Relaxed structures: P63/mmc Os(0001) on R-3c PrAlO3(10-11)

8 cells of Os(0001) on 2 of PrAlO3(10-11), with [11-20] along [1-210]; the film is strained by −2.2% and −3.0% in the plane and +1.3% along its normal. The learned potential PET-MAD placed the film on the substrate, for up to three pairs of terminations. DFT then relaxed up to 6 Å on each side of the interface, with the rest of the substrate held and the rest of the film rigid, and the same atoms of each slab alone.

The interface (18 Al, 54 O, 48 Os and 18 Pr atoms), relaxed in r2SCAN+rVV10:
138
Lattice="-2.6835 4.6106 0 -7.9214 -4.6106 0 0 0 46.08" pbc="T T F"
O -4.783 -2.644 6.641
Pr -2.867 -1.503 6.889
O -4.056 0.638 7.095
O -3.17 3.233 7.235
Al -2.916 1.643 8.107
Al -7.978 1.491 8.188
O -7.955 -0.091 8.92
O -2.565 -0.159 8.956
O -6.604 -2.405 9.13
Pr -5.34 -0.033 9.126
O -1.399 2.115 9.053
O -6.609 2.212 9.106
Pr -2.78 4.546 9.071
O -4.039 2.082 9.438
Al -8.025 -1.582 10.057
Al -2.695 -1.563 10.248
O -9.401 -0.76 11.12
O -4.114 -0.698 11.129
O -6.759 -0.699 11.256
O -1.463 -0.683 11.337
Pr -8.056 1.472 11.319
Pr -2.675 1.491 11.313
O -7.989 -3.031 11.396
O -5.482 1.601 11.481
Al -5.369 -0.04 12.378
Al -2.733 4.557 12.369
O -5.351 -1.699 13.3
O -2.732 2.912 13.3
Pr -8.002 -1.571 13.48
Pr -2.7 -1.571 13.48
O -9.233 0.544 13.48
O -3.931 0.544 13.48
O -6.582 0.671 13.66
O -1.279 0.671 13.66
Al -5.335 -3.105 14.568
Al -2.716 1.506 14.568
O -6.771 -2.271 15.476
O -4.152 2.34 15.476
O -4.12 -2.143 15.656
Pr -5.351 -0.028 15.656
Pr -0.048 -0.028 15.656
O -1.501 2.467 15.656
O -8.002 0.099 15.835
O -2.7 0.099 15.835
Al -7.986 -1.562 16.744
Al -2.683 -1.562 16.744
O -7.97 -3.223 17.652
O -5.351 1.387 17.652
Pr -5.319 -3.096 17.831
O -6.549 -0.981 17.831
Pr -2.7 1.515 17.831
O -3.931 3.63 17.831
O -9.201 -0.853 18.011
O -3.898 -0.853 18.011
Al -5.335 -0.019 18.919
Al -0.032 -0.019 18.919
O -6.771 0.816 19.827
O -1.469 0.816 19.827
O -6.739 -3.667 20.007
Pr -7.97 -1.552 20.007
Pr -2.667 -1.553 20.007
O -4.12 0.943 20.007
O -5.319 -1.425 20.187
O -2.7 3.185 20.187
Al -7.976 1.521 21.114
Al -2.679 1.517 21.096
O -7.944 -0.151 21.971
O -2.657 -0.149 22.017
O -1.237 2.109 22.133
Pr -5.296 0.007 22.168
Pr -0.031 -0.013 22.184
O -6.538 2.109 22.234
O -6.486 -2.387 22.399
O -3.892 2.205 22.397
Al -7.955 -1.556 23.18
Al -5.301 3.047 23.381
O -9.343 -0.766 24.13
O -4.051 -0.681 24.221
O -1.377 -0.578 24.331
O -6.728 -0.548 24.331
O -7.999 -3.058 24.443
Pr -2.685 1.497 24.379
Pr -5.238 -2.982 24.467
O -5.299 1.592 24.628
Al -5.269 -0.023 25.379
Al -2.639 4.476 25.373
Pr -7.973 -1.517 26.187
O -2.521 2.907 26.321
O -5.444 -1.473 26.385
O -9.221 0.64 26.383
Os -5.236 -1.652 28.496
Os -9.213 0.644 28.529
Os -2.613 2.919 28.464
Os -6.544 0.645 28.592
Os -3.916 0.63 28.574
Os -1.279 0.631 28.581
Os -5.258 2.95 28.616
Os -7.874 -1.677 28.8
Os -6.515 -2.465 30.749
Os -5.237 -0.149 30.675
Os -2.577 -0.139 30.715
Os -6.579 2.159 30.701
Os -3.918 2.157 30.673
Os -2.61 4.462 30.662
Os -7.883 -0.119 30.769
Os -1.294 2.137 30.759
Os -7.859 -1.688 32.889
Os -5.204 -1.672 32.884
Os -9.216 0.621 32.906
Os -6.541 0.625 32.893
Os -3.905 0.629 32.874
Os -1.243 0.61 32.891
Os -5.242 2.922 32.872
Os -2.601 2.94 32.883
Os -6.543 -2.459 35.114
Os -7.885 -0.154 35.114
Os -5.234 -0.154 35.114
Os -2.582 -0.154 35.114
Os -6.575 2.151 35.114
Os -3.924 2.151 35.114
Os -1.273 2.151 35.114
Os -2.615 4.456 35.114
Os -7.873 -1.691 37.318
Os -5.222 -1.691 37.318
Os -9.215 0.615 37.318
Os -6.564 0.615 37.318
Os -3.913 0.615 37.318
Os -1.261 0.615 37.318
Os -5.254 2.92 37.318
Os -2.603 2.92 37.318
Os -6.545 -2.459 39.436
Os -7.887 -0.154 39.436
Os -5.236 -0.154 39.436
Os -2.584 -0.154 39.436
Os -6.577 2.151 39.436
Os -3.926 2.151 39.436
Os -1.275 2.151 39.436
Os -2.617 4.456 39.436

The slab of R-3c PrAlO3(10-11) alone (18 Al, 54 O and 18 Pr atoms), relaxed in r2SCAN+rVV10:
90
Lattice="-2.6835 4.6106 0 -7.9214 -4.6106 0 0 0 33.6" pbc="T T F"
O -4.783 -2.644 6.696
Pr -2.867 -1.503 6.944
O -4.056 0.638 7.15
O -3.17 3.233 7.29
Al -7.978 1.491 8.243
Al -2.916 1.643 8.162
O -2.565 -0.159 9.011
O -7.955 -0.091 8.975
O -1.399 2.115 9.108
Pr -2.78 4.546 9.126
O -6.604 -2.405 9.186
Pr -5.34 -0.033 9.181
O -6.609 2.212 9.161
O -4.039 2.082 9.493
Al -8.025 -1.582 10.112
Al -2.695 -1.563 10.303
O -9.401 -0.76 11.175
O -4.114 -0.698 11.184
O -6.759 -0.699 11.311
O -1.463 -0.683 11.393
Pr -8.056 1.472 11.375
Pr -2.675 1.491 11.368
O -7.989 -3.031 11.451
O -5.482 1.601 11.536
Al -5.369 -0.04 12.433
Al -2.733 4.557 12.424
O -5.351 -1.699 13.355
O -2.732 2.912 13.355
Pr -8.002 -1.571 13.535
Pr -2.7 -1.571 13.535
O -9.233 0.544 13.535
O -3.931 0.544 13.535
O -6.582 0.671 13.715
O -1.279 0.671 13.715
Al -5.335 -3.105 14.623
Al -2.716 1.506 14.623
O -6.771 -2.271 15.531
O -4.152 2.34 15.531
O -4.12 -2.143 15.711
Pr -5.351 -0.028 15.711
Pr -0.048 -0.028 15.711
O -1.501 2.467 15.711
O -8.002 0.099 15.89
O -2.7 0.099 15.89
Al -7.986 -1.562 16.799
Al -2.683 -1.562 16.799
O -7.97 -3.223 17.707
O -5.351 1.387 17.707
Pr -5.319 -3.096 17.887
O -6.549 -0.981 17.887
Pr -2.7 1.515 17.887
O -3.931 3.63 17.887
O -9.201 -0.853 18.066
O -3.898 -0.853 18.066
Al -5.335 -0.019 18.974
Al -0.032 -0.019 18.974
O -6.771 0.816 19.882
O -1.469 0.816 19.882
O -6.739 -3.667 20.062
Pr -7.97 -1.552 20.062
Pr -2.667 -1.553 20.062
O -4.12 0.943 20.062
O -5.319 -1.425 20.242
O -2.7 3.185 20.242
Al -7.972 1.518 21.16
Al -2.688 1.529 21.161
O -7.847 -0.15 22.029
O -2.66 -0.129 22.101
Pr -5.289 0.015 22.218
Pr -0.069 -0.004 22.21
O -1.256 2.136 22.199
O -6.557 2.156 22.266
O -6.525 -2.452 22.439
O -3.915 2.218 22.447
Al -7.959 -1.565 23.285
Al -5.318 3.063 23.466
O -9.314 -0.588 24.06
O -6.748 -0.702 24.422
O -4.072 -0.69 24.357
O -1.347 -0.594 24.444
Pr -7.992 1.512 24.412
Pr -2.626 1.547 24.435
O -8.094 -2.953 24.593
O -5.408 1.597 24.63
Al -5.373 0.006 25.347
Al -10.42 -0.153 25.407
O -2.261 2.883 26.273
O -6.562 -3.771 26.407
Pr -7.789 -1.652 26.629
O -5.863 -0.504 26.882

The strained slab of P63/mmc Os(0001) alone (48 Os atoms), relaxed in r2SCAN+rVV10:
48
Lattice="-2.6835 4.6106 0 -7.9214 -4.6106 0 0 0 24" pbc="T T F"
Os -6.618 -3.848 6.575
Os -7.959 -1.543 6.575
Os -5.308 -1.543 6.575
Os -2.657 -1.543 6.575
Os -6.65 0.762 6.575
Os -3.999 0.762 6.575
Os -1.348 0.762 6.575
Os -2.689 3.068 6.575
Os -6.635 -2.315 8.684
Os -3.984 -2.315 8.684
Os -7.977 -0.01 8.684
Os -5.326 -0.01 8.684
Os -2.675 -0.01 8.684
Os -0.023 -0.01 8.684
Os -4.016 2.295 8.684
Os -1.365 2.296 8.684
Os -6.617 -3.847 10.857
Os -7.958 -1.542 10.857
Os -5.307 -1.542 10.857
Os -2.656 -1.542 10.857
Os -6.649 0.763 10.857
Os -3.998 0.763 10.857
Os -1.346 0.763 10.857
Os -2.688 3.068 10.857
Os -6.637 -2.316 13.089
Os -3.986 -2.316 13.089
Os -7.979 -0.011 13.089
Os -5.327 -0.011 13.089
Os -2.676 -0.011 13.089
Os -0.025 -0.011 13.089
Os -4.018 2.294 13.089
Os -1.367 2.294 13.089
Os -6.625 -3.853 15.294
Os -7.967 -1.548 15.294
Os -5.316 -1.548 15.294
Os -2.665 -1.548 15.294
Os -6.658 0.758 15.294
Os -4.006 0.758 15.294
Os -1.355 0.758 15.294
Os -2.697 3.063 15.294
Os -6.639 -2.316 17.411
Os -3.988 -2.316 17.411
Os -7.981 -0.011 17.411
Os -5.33 -0.011 17.411
Os -2.678 -0.011 17.411
Os -0.027 -0.011 17.411
Os -4.02 2.294 17.411
Os -1.369 2.294 17.411
